Relaxed structures from a DFT study of N in place of O at the 180° domain wall on (010) in polar orthorhombic (Pca21) Hf0.5Zr0.5O2

They can include metastable forms and reference structures, such as a clean host or a free molecule. Learned potentials proposed many of the starting structures, and made any amorphous part.

The defect with the wall at one place (Hf36NO143Zr36, charge -1), relaxed in r2SCAN+rVV10:
216
Lattice="5.0629 5.2509 0 -5.0629 5.2509 0 -0.0001 0.0004 45.5355" pbc="T T T"
O -1.294 4.101 0.021
O 3.769 4.101 0.021
O -3.848 6.31 0.022
O 1.215 6.31 0.022
Hf 0.009 2.552 1.215
Zr -2.481 5.343 1.24
Zr 2.582 5.343 1.24
Hf 0.009 7.803 1.215
O 1.735 1.951 2.243
O 1.735 7.202 2.243
O -0.792 6.059 2.281
O 4.271 6.059 2.281
O -0.873 3.469 2.796
O -3.406 4.54 2.845
O 1.657 4.54 2.845
O -0.873 8.719 2.796
Zr -2.586 2.794 3.894
Zr 2.477 2.794 3.894
Hf -0.056 5.132 3.912
Hf -0.056 10.383 3.912
O -1.289 1.461 4.9
O -3.836 6.471 4.898
O 1.227 6.471 4.898
O -1.289 6.712 4.9
O 1.218 3.856 5.253
O -1.297 4.074 5.252
O 3.765 4.074 5.252
O 1.218 9.107 5.253
Hf -0.039 2.493 6.266
Zr -2.568 5.435 6.273
Zr 2.494 5.435 6.273
Hf -0.038 7.744 6.266
O 1.78 1.979 7.237
O 1.78 7.23 7.237
O -0.741 5.998 7.263
O 4.322 5.998 7.263
O -0.758 3.38 7.934
O -0.758 8.631 7.934
O -3.3 4.598 7.961
O 1.763 4.598 7.961
Zr -2.585 2.813 8.96
Zr 2.478 2.813 8.959
Hf -0.055 5.114 8.966
Hf -0.055 10.365 8.966
O -1.299 1.436 9.924
O -3.846 6.496 9.922
O 1.217 6.496 9.922
O -1.3 6.687 9.923
O 1.203 3.874 10.313
O -1.313 4.058 10.311
O 3.75 4.058 10.311
O 1.203 9.125 10.313
Hf -0.052 2.486 11.31
Zr -2.583 5.442 11.318
Zr 2.48 5.442 11.318
Hf -0.053 7.737 11.309
O 1.782 1.987 12.266
O -0.74 5.991 12.291
O 4.323 5.991 12.292
O 1.78 7.237 12.266
O -0.755 3.375 12.979
O -3.3 4.603 13.005
O 1.765 4.605 13.006
O -0.756 8.625 12.979
Zr -2.596 2.816 14.006
Zr 2.469 2.816 14.009
Hf -0.065 5.114 14.012
Hf -0.066 10.362 14.012
O -1.309 1.433 14.955
O -3.855 6.499 14.951
O 1.208 6.5 14.957
O -1.307 6.684 14.956
O -1.328 4.055 15.348
O 1.188 3.88 15.352
O 3.735 4.054 15.352
O 1.188 9.128 15.351
Hf -0.063 2.485 16.348
Zr -2.596 5.444 16.362
Zr 2.467 5.448 16.365
Hf -0.061 7.734 16.358
O 1.782 1.996 17.286
O -0.748 5.984 17.321
O 4.32 5.985 17.319
O 1.776 7.24 17.306
O -0.766 3.37 18.013
O -3.315 4.599 18.042
O 1.755 4.607 18.05
O -0.773 8.618 18.023
Zr -2.603 2.829 19.068
Zr 2.439 2.817 19.051
Hf -0.091 5.107 19.058
Hf -0.09 10.356 19.05
O 1.175 1.265 19.93
O -1.337 1.403 19.999
O 1.177 6.525 19.993
O -1.328 6.673 19.983
O 1.168 3.907 20.391
O -1.341 4.047 20.377
O 3.712 4.042 20.405
O 1.161 9.148 20.406
Hf -0.043 2.464 21.409
Zr -2.623 5.497 21.407
Zr 2.433 5.451 21.38
Hf -0.096 7.74 21.378
N 1.76 1.968 22.349
O 1.749 7.244 22.344
O -0.714 5.978 22.364
O 4.247 5.989 22.398
O -0.764 3.379 23.079
O -3.287 4.58 23.119
O 1.779 4.647 23.119
O -0.709 8.62 23.096
Zr -2.582 2.811 24.049
Zr 2.478 2.796 24.007
Hf -0.046 5.116 24.069
Hf -0.03 10.381 24.06
O -1.305 1.456 25.093
O -3.86 6.471 25.131
O 1.207 6.494 25.086
O -1.304 6.687 25.084
O 1.22 3.853 25.445
O -1.292 4.085 25.446
O 3.801 4.117 25.459
O 1.238 9.091 25.455
Hf -0.055 2.512 26.409
Zr -2.586 5.42 26.434
Zr 2.476 5.422 26.418
Hf -0.066 7.767 26.399
O 1.611 1.891 27.54
O 1.61 7.145 27.521
O -0.917 6.138 27.58
O 4.136 6.142 27.591
O -0.782 3.464 28.047
O -3.315 4.567 28.101
O 1.749 4.568 28.091
O -0.777 8.709 28.051
Zr -2.444 2.711 29.058
Hf 0.04 5.187 29.095
Zr -2.44 7.968 29.065
Hf 0.037 10.441 29.098
O 1.272 3.679 30.318
O 1.273 8.926 30.321
O -1.315 1.481 30.353
O -1.241 4.179 30.355
O 3.821 4.182 30.358
O -3.87 6.378 30.39
O 1.195 6.378 30.382
O -1.313 6.73 30.351
Hf -0.06 2.688 31.524
Zr -2.629 5.141 31.542
Zr 2.433 5.145 31.544
Hf -0.059 7.939 31.525
O -1.788 3.288 32.581
O 0.738 4.435 32.617
O -1.789 8.539 32.58
O 0.738 9.685 32.618
O 0.774 1.791 33.155
O -1.752 5.936 33.195
O 3.311 5.936 33.197
O 0.777 7.04 33.152
Hf -0.019 0.106 34.222
Hf -0.02 5.357 34.221
Zr -2.554 7.697 34.203
Zr 2.51 7.697 34.203
O 1.228 3.781 35.245
O -1.288 4.016 35.243
O 3.775 4.016 35.243
O 1.228 9.032 35.245
O -1.305 1.387 35.597
O -3.853 6.411 35.597
O 1.209 6.411 35.596
O -1.305 6.638 35.596
Hf -0.033 2.742 36.578
Zr -2.566 5.059 36.584
Zr 2.497 5.059 36.584
Hf -0.033 7.993 36.578
O -1.836 3.273 37.59
O 0.685 4.476 37.617
O -1.836 8.523 37.59
O 0.685 9.727 37.617
O 0.673 1.857 38.271
O -1.848 5.893 38.297
O 3.215 5.892 38.297
O 0.673 7.108 38.271
Hf -0.042 0.117 39.275
Hf -0.042 5.368 39.275
Zr -2.575 7.683 39.267
Zr 2.488 7.683 39.267
O 1.216 3.786 40.295
O -1.299 4.011 40.293
O 3.764 4.011 40.293
O 1.216 9.037 40.295
O -1.31 1.396 40.643
O -3.856 6.4 40.641
O 1.207 6.4 40.641
O -1.31 6.647 40.643
Hf -0.026 2.729 41.631
Zr -2.559 5.07 41.649
Zr 2.504 5.07 41.649
Hf -0.026 7.98 41.631
O -1.732 3.327 42.703
O -1.732 8.578 42.703
O 0.797 4.39 42.753
O 0.798 9.641 42.753
O 0.714 1.801 43.26
O -1.814 5.915 43.299
O 3.249 5.915 43.299
O 0.714 7.052 43.26
Zr 2.397 2.522 44.301
Hf -0.091 5.31 44.327
Hf 4.972 5.31 44.327
Zr 2.398 7.773 44.301
O -1.3 1.554 45.521
O 1.215 3.763 45.526
O -1.3 6.805 45.521
O 1.215 9.014 45.526
